Relaxed point defects in KRb2HgInS3Te (P21/c)

Each is one defect in a periodic cell, named by the atoms that it adds and removes. Nearby atoms may have rearranged, and its site needn't be the most stable one. Unless it was free, the lattice is the bulk crystal's, which may come from another functional.

One S vacancy (Hg8In8K8Rb16S23Te8, charge +2), relaxed in r2SCAN:
71
Lattice="-0.2301 12.0851 -7.6939 0.2301 12.0851 7.6939 12.5293 0 -7.692" pbc="T T T"
Rb 11.463 13.764 -11.982
S 9.451 16.067 -10.879
S 11.688 7.377 -10.42
S 9.649 11.583 -10.058
Te 5.238 13.599 -9.089
Rb 11.657 4.453 -8.308
K 9.539 8.847 -8.328
Hg 7.762 12.474 -8.328
Rb 11.583 16.452 -8.299
In 10.97 12.503 -8.203
Rb 7.534 16.578 -8.21
S 9.738 1.994 -7.052
Rb 4.823 7.431 -7.135
S 9.498 14.093 -7.107
K 2.831 15.497 -7.088
In 1.206 12.009 -6.942
Hg 4.731 12.151 -6.811
S 11.986 22.759 -6.654
S 11.791 10.734 -6.587
Te 6.863 10.502 -6.395
S 9.79 6.475 -6.191
S 9.792 18.57 -6.183
Te 5.464 4.399 -5.15
S 2.729 12.527 -5.225
Te 5.458 16.558 -5.145
S 0.626 16.789 -4.943
S 2.802 8.136 -4.615
Rb 11.726 13.751 -4.579
K 9.563 9.197 -4.502
K 9.581 21.273 -4.457
Rb 7.722 1.547 -4.413
Hg 7.89 5.587 -4.395
In 11.1 5.588 -4.324
Rb 7.738 13.635 -4.336
Hg 7.905 17.673 -4.345
In 11.1 17.664 -4.321
In 1.423 6.527 -3.419
Rb 4.901 22.605 -3.45
K 2.874 2.902 -3.298
Hg 4.621 6.459 -3.349
In 1.404 18.589 -3.325
Hg 4.632 18.584 -3.295
Rb 4.895 10.434 -3.243
S 9.718 16.039 -3.18
Rb 0.747 10.389 -3.15
K 2.931 15.036 -3.147
S 11.893 7.371 -2.695
Te 7.052 7.583 -2.54
Te 7.076 19.682 -2.487
S 9.971 11.574 -2.405
S 2.735 5.637 -1.555
S 2.738 17.75 -1.448
Te 5.603 13.636 -1.349
S 0.884 1.225 -1.198
S 0.701 13.409 -1.15
K 9.682 8.805 -0.666
S 2.944 10.007 -0.636
In 11.265 12.474 -0.584
Hg 8.05 12.54 -0.55
Rb 7.854 16.527 -0.488
Rb 4.958 7.612 0.542
In 1.538 11.636 0.473
Hg 4.757 11.648 0.514
Rb 0.9 7.668 0.619
K 3.031 15.276 0.618
Rb 0.725 19.58 0.648
Te 7.235 10.524 1.278
S 2.851 12.533 2.332
S 0.835 16.784 2.705
S 3.037 8.168 3.291
Rb 0.787 10.443 4.232

One S vacancy (Hg8In8K8Rb16S23Te8), relaxed in r2SCAN:
71
Lattice="-0.2301 12.0851 -7.6939 0.2301 12.0851 7.6939 12.5293 0 -7.692" pbc="T T T"
Rb 11.597 13.77 -12.077
S 9.47 16.106 -10.879
S 11.67 7.348 -10.366
S 9.703 11.601 -10.023
Te 5.298 13.562 -9.115
Rb 11.75 4.346 -8.306
K 9.51 8.892 -8.302
Hg 7.713 12.51 -8.252
Rb 7.464 16.528 -8.273
Rb 11.558 16.479 -8.268
In 10.965 12.538 -8.151
Hg 4.264 11.184 -7.545
Rb 4.77 7.466 -7.145
In 1.632 11.641 -7.094
S 9.776 1.948 -7.044
S 9.509 14.128 -7.041
K 2.817 15.21 -7.031
S 12.09 22.633 -6.77
Te 6.824 10.468 -6.478
S 11.8 10.76 -6.522
S 9.803 6.516 -6.182
S 9.798 18.585 -6.163
Te 5.482 4.456 -5.15
Te 5.422 16.638 -5.19
S 2.202 12.775 -5.022
S 0.641 16.883 -4.976
S 2.775 8.111 -4.563
K 9.516 9.278 -4.503
Rb 11.743 13.741 -4.477
K 9.655 21.342 -4.493
Rb 7.789 1.551 -4.378
Rb 7.634 13.627 -4.397
Hg 7.886 17.681 -4.359
In 11.118 5.622 -4.325
Hg 7.899 5.655 -4.342
In 11.088 17.662 -4.299
Rb 4.625 10.691 -3.478
Rb 4.901 22.644 -3.469
In 1.412 6.506 -3.353
Hg 4.613 6.488 -3.327
In 1.41 18.63 -3.327
Hg 4.637 18.647 -3.32
K 2.922 2.847 -3.222
Rb 0.658 10.454 -3.194
S 9.684 16.035 -3.182
K 2.95 15.028 -3.131
S 11.897 7.397 -2.675
Te 7.02 7.678 -2.529
Te 7.092 19.698 -2.489
S 10.018 11.61 -2.349
S 2.743 5.606 -1.506
S 2.752 17.772 -1.461
Te 5.669 13.674 -1.311
S 0.921 1.224 -1.186
S 0.696 13.491 -1.009
S 2.925 10.054 -0.672
K 9.756 8.863 -0.641
Hg 8.139 12.535 -0.569
In 11.435 12.434 -0.5
Rb 7.944 16.539 -0.426
Rb 4.91 7.649 0.507
In 1.54 11.655 0.515
Hg 4.781 11.65 0.476
Rb 0.879 7.695 0.616
K 3.042 15.284 0.637
Rb 0.793 19.593 0.65
Te 7.24 10.525 1.275
S 2.908 12.53 2.342
S 0.83 16.777 2.746
S 3.032 8.221 3.288
Rb 0.853 10.492 4.411

One S vacancy (Hg8In8K8Rb16S23Te8, charge -2), loosely relaxed in r2SCAN:
71
Lattice="-0.2301 12.0851 -7.6939 0.2301 12.0851 7.6939 12.5293 0 -7.692" pbc="T T T"
Rb 11.432 13.594 -12.211
S 9.52 16.014 -10.917
S 11.671 7.326 -10.434
S 9.664 11.523 -10.139
Te 5.433 13.922 -9.216
Rb 11.642 4.351 -8.361
K 9.524 8.866 -8.335
Rb 11.672 16.462 -8.296
S 2.642 10.155 -8.196
In 10.791 12.512 -8.248
Rb 7.659 16.552 -8.215
Hg 7.325 12.416 -7.976
Rb 4.727 7.847 -7.195
K 2.738 15.263 -7.244
S 9.592 2.015 -7.095
S 9.576 14.164 -7.009
In 1.542 11.856 -6.767
S 11.745 10.721 -6.655
S 11.667 22.715 -6.601
S 9.85 6.434 -6.21
Te 7.257 10.343 -6.245
S 9.772 18.555 -6.222
Hg 4.581 12.662 -5.997
Te 5.442 4.549 -5.288
Te 5.427 16.566 -5.249
S 0.685 16.761 -5.042
S 2.825 8.166 -4.479
Rb 11.762 13.646 -4.461
K 9.581 21.314 -4.536
Rb 7.742 1.506 -4.373
Hg 7.928 5.519 -4.419
In 11.169 5.515 -4.373
K 9.841 9.182 -4.434
Hg 7.887 17.629 -4.429
In 11.111 17.645 -4.392
Rb 7.739 13.554 -4.328
In 1.424 6.508 -3.408
Hg 4.653 6.5 -3.365
K 2.942 14.815 -3.361
In 1.469 18.562 -3.405
Hg 4.66 18.56 -3.352
K 2.865 2.812 -3.28
Rb 0.567 10.402 -3.26
Rb 5.011 10.423 -3.25
S 9.708 16.042 -3.236
Rb 4.886 22.669 -3.02
S 11.956 7.297 -2.728
Te 7.133 7.528 -2.525
Te 7.109 19.634 -2.53
S 9.897 11.6 -2.324
S 2.743 5.597 -1.561
S 2.769 17.595 -1.579
S 0.676 1.418 -1.287
S 0.608 13.395 -1.256
Te 5.563 13.615 -1.32
S 2.876 10.036 -0.72
K 9.736 8.91 -0.609
Hg 8.047 12.466 -0.523
In 11.337 12.469 -0.481
Rb 7.824 16.527 -0.54
In 1.429 11.651 0.383
Rb 4.908 7.6 0.473
K 3.016 15.276 0.547
Rb 0.924 19.886 0.527
Rb 0.865 7.68 0.602
Hg 4.665 11.65 0.583
Te 7.089 10.502 1.353
S 2.735 12.567 2.256
S 0.864 16.82 2.64
S 3.08 8.145 3.195
Rb 1.101 10.507 4.685

One S vacancy (Hg8In8K8Rb16S23Te8, charge -1, atomic moments summing to 0.6 μB), loosely relaxed in r2SCAN:
71
Lattice="-0.2301 12.0851 -7.6939 0.2301 12.0851 7.6939 12.5293 0 -7.692" pbc="T T T"
Rb 11.593 13.698 -12.158
S 9.494 16.092 -10.879
S 11.664 7.34 -10.362
S 9.722 11.606 -10.018
Te 5.415 13.707 -9.198
Rb 11.762 4.331 -8.321
K 9.528 8.909 -8.284
Rb 7.524 16.547 -8.251
Rb 11.601 16.486 -8.271
Hg 7.664 12.476 -8.163
In 10.945 12.55 -8.136
Hg 4.399 11.116 -7.669
In 1.583 11.372 -7.155
S 9.714 2.025 -7.075
Rb 4.779 7.593 -7.138
K 2.827 15.067 -7.084
S 9.548 14.172 -7.02
S 11.75 22.692 -6.561
S 11.815 10.77 -6.513
Te 7.092 10.462 -6.317
S 9.83 6.498 -6.185
S 9.784 18.577 -6.167
Te 5.47 4.5 -5.182
Te 5.399 16.619 -5.19
S 2.199 12.672 -5.124
S 0.666 16.872 -4.975
S 2.756 8.12 -4.553
K 9.624 21.345 -4.47
Rb 7.82 1.557 -4.381
K 9.654 9.245 -4.444
Rb 7.689 13.597 -4.379
Rb 11.754 13.733 -4.439
Hg 7.87 17.667 -4.371
Hg 7.911 5.647 -4.346
In 11.139 5.597 -4.332
In 11.083 17.663 -4.307
Rb 4.614 10.714 -3.558
Rb 4.895 22.686 -3.453
In 1.407 6.502 -3.35
Hg 4.612 6.512 -3.335
In 1.419 18.635 -3.326
Hg 4.633 18.621 -3.308
K 2.914 2.831 -3.211
Rb 0.618 10.464 -3.208
K 2.888 14.968 -3.177
S 9.678 16.045 -3.181
S 11.902 7.392 -2.678
Te 7.031 7.674 -2.535
Te 7.087 19.7 -2.499
S 9.994 11.628 -2.333
S 2.739 5.599 -1.507
S 2.736 17.766 -1.453
Te 5.638 13.68 -1.34
S 0.846 1.232 -1.173
S 0.694 13.488 -1.022
S 2.917 10.057 -0.694
K 9.741 8.9 -0.615
Hg 8.118 12.553 -0.585
In 11.389 12.443 -0.444
Rb 7.919 16.565 -0.443
Rb 4.901 7.647 0.503
Hg 4.776 11.646 0.451
In 1.54 11.659 0.506
Rb 0.875 7.694 0.623
K 3.039 15.288 0.63
Rb 0.744 19.726 0.655
Te 7.223 10.545 1.276
S 2.904 12.538 2.336
S 0.826 16.784 2.739
S 3.036 8.229 3.289
Rb 0.896 10.524 4.478

One S vacancy (Hg8In8K8Rb16S23Te8, charge +1, atomic moments summing to 0.5 μB), relaxed in r2SCAN:
71
Lattice="-0.2301 12.0851 -7.6939 0.2301 12.0851 7.6939 12.5293 0 -7.692" pbc="T T T"
Rb 11.578 13.705 -12.135
S 9.485 16.043 -10.893
S 11.687 7.384 -10.422
S 9.664 11.599 -10.051
Te 5.27 13.617 -9.046
Rb 11.663 4.418 -8.318
K 9.531 8.864 -8.324
Hg 7.763 12.477 -8.317
Rb 11.599 16.456 -8.298
In 10.979 12.521 -8.197
Rb 7.546 16.561 -8.218
In 1.481 11.531 -7.301
S 9.702 2.014 -7.051
Rb 4.787 7.473 -7.147
S 9.522 14.102 -7.077
K 2.725 15.364 -7.08
Hg 4.629 12.141 -6.758
S 11.789 10.742 -6.573
S 11.938 22.773 -6.606
Te 6.838 10.525 -6.401
S 9.788 6.497 -6.18
S 9.779 18.57 -6.187
S 2.587 12.578 -5.306
Te 5.463 4.425 -5.154
Te 5.425 16.574 -5.173
S 0.633 16.826 -4.955
S 2.813 8.119 -4.589
K 9.552 9.244 -4.479
Rb 11.745 13.747 -4.5
K 9.616 21.309 -4.482
Rb 7.74 1.547 -4.393
Hg 7.9 5.58 -4.368
Hg 7.882 17.669 -4.367
In 11.105 5.593 -4.325
Rb 7.734 13.63 -4.332
In 11.094 17.675 -4.328
In 1.423 6.517 -3.402
Rb 4.871 22.628 -3.377
K 2.861 2.861 -3.263
Hg 4.629 6.46 -3.321
Rb 4.846 10.481 -3.275
In 1.401 18.61 -3.323
Hg 4.626 18.586 -3.304
Rb 0.76 10.432 -3.248
K 2.935 14.991 -3.174
S 9.702 16.058 -3.185
S 11.885 7.376 -2.685
Te 7.063 7.589 -2.516
Te 7.077 19.685 -2.498
S 9.979 11.605 -2.345
S 2.729 5.617 -1.54
S 2.733 17.744 -1.456
Te 5.615 13.636 -1.331
S 0.842 1.261 -1.196
S 0.71 13.412 -1.148
S 2.929 10.005 -0.653
K 9.719 8.874 -0.623
Hg 8.079 12.534 -0.536
In 11.333 12.485 -0.501
Rb 7.859 16.536 -0.479
Rb 4.939 7.618 0.547
In 1.532 11.63 0.472
Hg 4.753 11.643 0.517
Rb 0.889 7.672 0.619
K 3.029 15.274 0.618
Rb 0.734 19.651 0.646
Te 7.21 10.529 1.312
S 2.848 12.531 2.326
S 0.829 16.795 2.699
S 3.03 8.192 3.297
Rb 0.801 10.478 4.304

One S vacancy (Hg8In8K8Rb16S23Te8, charge +2), relaxed in HSE06:
71
Lattice="-0.2301 12.0851 -7.6939 0.2301 12.0851 7.6939 12.5293 0 -7.692" pbc="T T T"
Rb 11.407 13.785 -11.966
S 9.447 16.087 -10.882
S 11.702 7.372 -10.418
S 9.639 11.58 -10.029
Te 5.261 13.581 -9.094
Rb 11.611 4.458 -8.305
K 9.522 8.83 -8.323
Hg 7.772 12.466 -8.327
Rb 11.538 16.442 -8.289
In 10.977 12.491 -8.192
Rb 7.528 16.567 -8.22
S 9.73 1.976 -7.06
Rb 4.835 7.421 -7.115
S 9.492 14.071 -7.112
K 2.862 15.529 -7.097
In 1.189 12.028 -6.943
Hg 4.732 12.158 -6.821
S 11.999 22.758 -6.652
S 11.808 10.738 -6.582
Te 6.872 10.516 -6.407
S 9.773 6.477 -6.164
S 9.779 18.575 -6.153
S 2.741 12.531 -5.261
Te 5.471 4.449 -5.171
Te 5.458 16.581 -5.138
S 0.615 16.795 -4.945
S 2.812 8.109 -4.609
Rb 11.684 13.766 -4.583
K 9.54 9.209 -4.491
Rb 7.708 1.556 -4.419
Hg 7.895 5.592 -4.386
K 9.548 21.282 -4.444
In 11.104 5.597 -4.319
Rb 7.735 13.649 -4.336
Hg 7.908 17.675 -4.339
In 11.107 17.675 -4.315
Rb 4.923 22.592 -3.453
In 1.415 6.514 -3.426
K 2.902 2.896 -3.313
Hg 4.616 6.447 -3.348
In 1.404 18.577 -3.328
Hg 4.625 18.578 -3.298
Rb 4.909 10.414 -3.226
S 9.711 16.06 -3.185
Rb 0.792 10.361 -3.144
K 2.952 15.03 -3.144
S 11.91 7.367 -2.696
Te 7.037 7.563 -2.545
Te 7.062 19.662 -2.493
S 9.961 11.57 -2.38
S 2.745 5.637 -1.582
S 2.755 17.751 -1.469
Te 5.62 13.611 -1.351
S 0.866 1.218 -1.204
S 0.686 13.398 -1.157
K 9.641 8.789 -0.663
S 2.952 10.026 -0.631
In 11.266 12.459 -0.577
Hg 8.053 12.529 -0.534
Rb 7.84 16.522 -0.498
Rb 4.973 7.626 0.546
In 1.534 11.646 0.466
Hg 4.75 11.653 0.506
Rb 0.944 7.681 0.608
K 3.053 15.289 0.608
Rb 0.771 19.574 0.647
Te 7.209 10.548 1.297
S 2.866 12.533 2.306
S 0.822 16.79 2.699
S 3.044 8.151 3.301
Rb 0.82 10.433 4.22

One S vacancy (Hg8In8K8Rb16S23Te8, charge +1, atomic moments summing to 0.5 μB), relaxed in HSE06:
71
Lattice="-0.2301 12.0851 -7.6939 0.2301 12.0851 7.6939 12.5293 0 -7.692" pbc="T T T"
Rb 11.527 13.723 -12.128
S 9.478 16.063 -10.898
S 11.701 7.378 -10.421
S 9.649 11.595 -10.024
Te 5.287 13.594 -9.047
Rb 11.619 4.409 -8.315
K 9.51 8.85 -8.318
Hg 7.773 12.473 -8.312
Rb 11.554 16.448 -8.291
In 10.984 12.509 -8.19
Rb 7.538 16.555 -8.225
In 1.458 11.544 -7.312
S 9.695 1.994 -7.058
Rb 4.797 7.474 -7.135
S 9.518 14.082 -7.08
K 2.744 15.383 -7.099
Hg 4.637 12.153 -6.761
S 11.804 10.749 -6.569
S 11.946 22.772 -6.599
Te 6.845 10.541 -6.412
S 9.772 6.5 -6.153
S 9.766 18.574 -6.16
S 2.598 12.576 -5.343
Te 5.473 4.467 -5.162
Te 5.434 16.594 -5.165
S 0.621 16.833 -4.959
S 2.821 8.096 -4.585
K 9.526 9.253 -4.465
Rb 11.704 13.757 -4.491
K 9.588 21.318 -4.474
Rb 7.728 1.557 -4.399
Hg 7.906 5.587 -4.358
Hg 7.888 17.676 -4.36
In 11.109 5.603 -4.32
Rb 7.728 13.642 -4.33
In 11.099 17.686 -4.323
In 1.416 6.506 -3.41
Rb 4.891 22.616 -3.375
K 2.889 2.854 -3.272
Hg 4.622 6.452 -3.324
Rb 4.865 10.461 -3.261
In 1.402 18.595 -3.326
Hg 4.62 18.578 -3.306
Rb 0.8 10.411 -3.247
K 2.96 14.98 -3.179
S 9.693 16.079 -3.19
S 11.906 7.372 -2.686
Te 7.044 7.57 -2.519
Te 7.059 19.668 -2.501
S 9.966 11.602 -2.319
S 2.741 5.618 -1.567
S 2.751 17.74 -1.477
Te 5.627 13.613 -1.334
S 0.826 1.252 -1.208
S 0.697 13.406 -1.151
K 9.688 8.86 -0.619
S 2.939 10.026 -0.648
Hg 8.083 12.523 -0.526
In 11.336 12.471 -0.496
Rb 7.845 16.528 -0.485
Rb 4.959 7.632 0.548
In 1.528 11.64 0.465
Hg 4.747 11.651 0.51
Rb 0.93 7.686 0.608
K 3.056 15.286 0.61
Rb 0.776 19.656 0.641
Te 7.186 10.553 1.328
S 2.862 12.534 2.301
S 0.815 16.801 2.695
S 3.04 8.172 3.305
Rb 0.835 10.474 4.3

One S vacancy (Hg8In8K8Rb16S23Te8), relaxed in HSE06:
71
Lattice="-0.2301 12.0851 -7.6939 0.2301 12.0851 7.6939 12.5293 0 -7.692" pbc="T T T"
Rb 11.597 13.755 -12.076
S 9.473 16.12 -10.89
S 11.689 7.347 -10.366
S 9.698 11.604 -9.997
Te 5.305 13.533 -9.13
Rb 11.709 4.335 -8.305
K 9.48 8.886 -8.294
Rb 7.451 16.521 -8.27
Rb 11.514 16.467 -8.26
Hg 7.713 12.505 -8.24
In 10.971 12.524 -8.138
Hg 4.264 11.208 -7.537
Rb 4.791 7.452 -7.131
In 1.616 11.668 -7.1
S 9.777 1.926 -7.042
S 9.503 14.107 -7.046
K 2.84 15.205 -7.037
S 12.107 22.633 -6.772
Te 6.801 10.471 -6.489
S 11.82 10.76 -6.521
S 9.78 6.522 -6.157
S 9.788 18.585 -6.137
Te 5.488 4.505 -5.166
Te 5.437 16.654 -5.183
S 2.192 12.779 -5.026
S 0.619 16.891 -4.976
S 2.782 8.089 -4.559
K 9.497 9.293 -4.495
Rb 11.703 13.746 -4.467
K 9.63 21.349 -4.483
Rb 7.753 1.56 -4.374
Rb 7.623 13.637 -4.404
Hg 7.893 17.685 -4.353
In 11.119 5.646 -4.319
Hg 7.904 5.661 -4.334
In 11.094 17.674 -4.291
Rb 4.639 10.684 -3.476
Rb 4.925 22.641 -3.491
In 1.408 6.491 -3.362
Hg 4.607 6.486 -3.329
In 1.41 18.618 -3.33
Hg 4.632 18.638 -3.323
K 2.946 2.837 -3.235
Rb 0.694 10.455 -3.209
S 9.677 16.057 -3.187
K 2.965 15.016 -3.144
S 11.921 7.396 -2.67
Te 7.013 7.656 -2.535
Te 7.081 19.674 -2.49
S 10.006 11.605 -2.324
S 2.755 5.602 -1.533
S 2.765 17.768 -1.481
Te 5.687 13.649 -1.316
S 0.903 1.221 -1.195
S 0.679 13.486 -1.017
S 2.929 10.076 -0.664
K 9.729 8.851 -0.636
Hg 8.149 12.521 -0.56
In 11.441 12.418 -0.499
Rb 7.922 16.534 -0.438
Rb 4.932 7.661 0.51
In 1.536 11.672 0.511
Hg 4.775 11.655 0.468
Rb 0.916 7.704 0.612
K 3.066 15.293 0.638
Rb 0.832 19.607 0.646
Te 7.22 10.545 1.287
S 2.923 12.53 2.319
S 0.814 16.784 2.739
S 3.04 8.203 3.296
Rb 0.885 10.496 4.411

One S vacancy (Hg8In8K8Rb16S23Te8, charge -1, atomic moments summing to 0.6 μB), relaxed in HSE06:
71
Lattice="-0.2301 12.0851 -7.6939 0.2301 12.0851 7.6939 12.5293 0 -7.692" pbc="T T T"
Rb 11.589 13.675 -12.161
S 9.493 16.109 -10.888
S 11.683 7.338 -10.365
S 9.713 11.601 -9.991
Te 5.425 13.689 -9.206
Rb 11.722 4.307 -8.321
K 9.498 8.901 -8.272
Rb 11.559 16.472 -8.259
Rb 7.513 16.542 -8.246
Hg 7.664 12.476 -8.145
In 10.949 12.539 -8.127
Hg 4.391 11.135 -7.67
In 1.555 11.418 -7.151
S 9.703 2.012 -7.078
Rb 4.807 7.572 -7.126
K 2.85 15.047 -7.09
S 9.545 14.156 -7.019
S 11.762 22.69 -6.559
S 11.835 10.773 -6.514
Te 7.071 10.466 -6.313
S 9.81 6.501 -6.159
S 9.769 18.579 -6.139
Te 5.486 4.545 -5.199
Te 5.416 16.649 -5.188
S 2.211 12.663 -5.125
S 0.647 16.882 -4.976
S 2.767 8.096 -4.55
K 9.601 21.365 -4.472
Rb 7.801 1.563 -4.388
K 9.639 9.257 -4.434
Rb 7.681 13.608 -4.384
Rb 11.714 13.736 -4.425
Hg 7.876 17.673 -4.361
In 11.141 5.618 -4.324
Hg 7.917 5.652 -4.336
In 11.087 17.674 -4.301
Rb 4.624 10.714 -3.555
Rb 4.922 22.687 -3.486
In 1.405 6.486 -3.36
Hg 4.607 6.503 -3.339
In 1.418 18.621 -3.329
Hg 4.627 18.614 -3.308
K 2.933 2.818 -3.221
Rb 0.649 10.472 -3.229
K 2.9 14.947 -3.195
S 9.668 16.069 -3.184
S 11.924 7.39 -2.672
Te 7.02 7.649 -2.536
Te 7.069 19.675 -2.494
S 9.979 11.624 -2.306
S 2.752 5.595 -1.532
S 2.755 17.758 -1.477
Te 5.65 13.661 -1.34
S 0.82 1.222 -1.197
S 0.68 13.485 -1.027
S 2.925 10.076 -0.687
K 9.715 8.898 -0.595
Hg 8.125 12.545 -0.573
Rb 7.896 16.56 -0.453
In 11.388 12.431 -0.436
Hg 4.768 11.651 0.443
Rb 4.927 7.657 0.505
In 1.536 11.675 0.5
Rb 0.916 7.708 0.615
K 3.066 15.299 0.624
Rb 0.783 19.739 0.646
Te 7.195 10.564 1.287
S 2.92 12.543 2.309
S 0.809 16.795 2.726
S 3.045 8.205 3.293
Rb 0.936 10.524 4.473

One S vacancy (Hg8In8K8Rb16S23Te8, charge -2), relaxed in HSE06:
71
Lattice="-0.2301 12.0851 -7.6939 0.2301 12.0851 7.6939 12.5293 0 -7.692" pbc="T T T"
Rb 11.607 13.603 -12.222
S 9.534 16.094 -10.875
S 11.697 7.326 -10.366
S 9.74 11.573 -9.991
Te 5.601 13.919 -9.316
Rb 11.734 4.302 -8.328
K 9.548 8.907 -8.248
Rb 11.62 16.456 -8.243
Rb 7.636 16.606 -8.178
In 10.882 12.552 -8.107
Hg 7.495 12.461 -8.022
Hg 4.459 11.172 -7.659
In 1.465 11.168 -7.261
K 2.884 14.874 -7.181
S 9.657 2.078 -7.122
Rb 4.848 7.688 -7.091
S 9.608 14.218 -6.945
S 11.838 10.776 -6.506
S 11.47 22.758 -6.426
S 9.849 6.482 -6.151
Te 7.328 10.467 -6.156
S 9.75 18.597 -6.127
Te 5.499 4.56 -5.226
S 2.201 12.552 -5.245
Te 5.41 16.653 -5.2
S 0.685 16.88 -4.988
S 2.762 8.086 -4.569
Rb 7.93 1.505 -4.388
K 9.797 9.206 -4.362
Rb 11.718 13.72 -4.363
K 9.517 21.362 -4.42
Hg 7.94 5.592 -4.303
In 11.179 5.593 -4.325
Rb 7.74 13.609 -4.333
Hg 7.858 17.665 -4.335
In 11.08 17.677 -4.308
Rb 4.601 10.73 -3.632
In 1.408 6.475 -3.383
Rb 4.891 22.764 -3.425
Hg 4.614 6.489 -3.343
Rb 0.598 10.477 -3.285
K 2.846 14.86 -3.27
In 1.445 18.626 -3.336
Hg 4.634 18.584 -3.278
K 2.921 2.793 -3.236
S 9.656 16.098 -3.164
S 11.949 7.364 -2.653
Te 7.033 7.638 -2.555
Te 7.061 19.69 -2.472
S 9.924 11.624 -2.287
S 2.762 5.579 -1.561
S 2.769 17.732 -1.492
Te 5.612 13.665 -1.369
S 0.647 13.473 -1.06
S 2.905 10.082 -0.721
Hg 8.096 12.586 -0.551
K 9.657 8.954 -0.545
Rb 7.874 16.588 -0.455
In 11.355 12.436 -0.42
Hg 4.734 11.652 0.419
Rb 4.924 7.666 0.495
In 1.508 11.684 0.466
Rb 0.934 7.707 0.605
K 3.07 15.293 0.593
Rb 0.673 19.795 0.651
Te 7.145 10.598 1.304
S 2.897 12.554 2.28
S 0.794 16.792 2.705
S 3.066 8.212 3.286
Rb 0.959 10.544 4.485
S 0.944 13.377 6.411
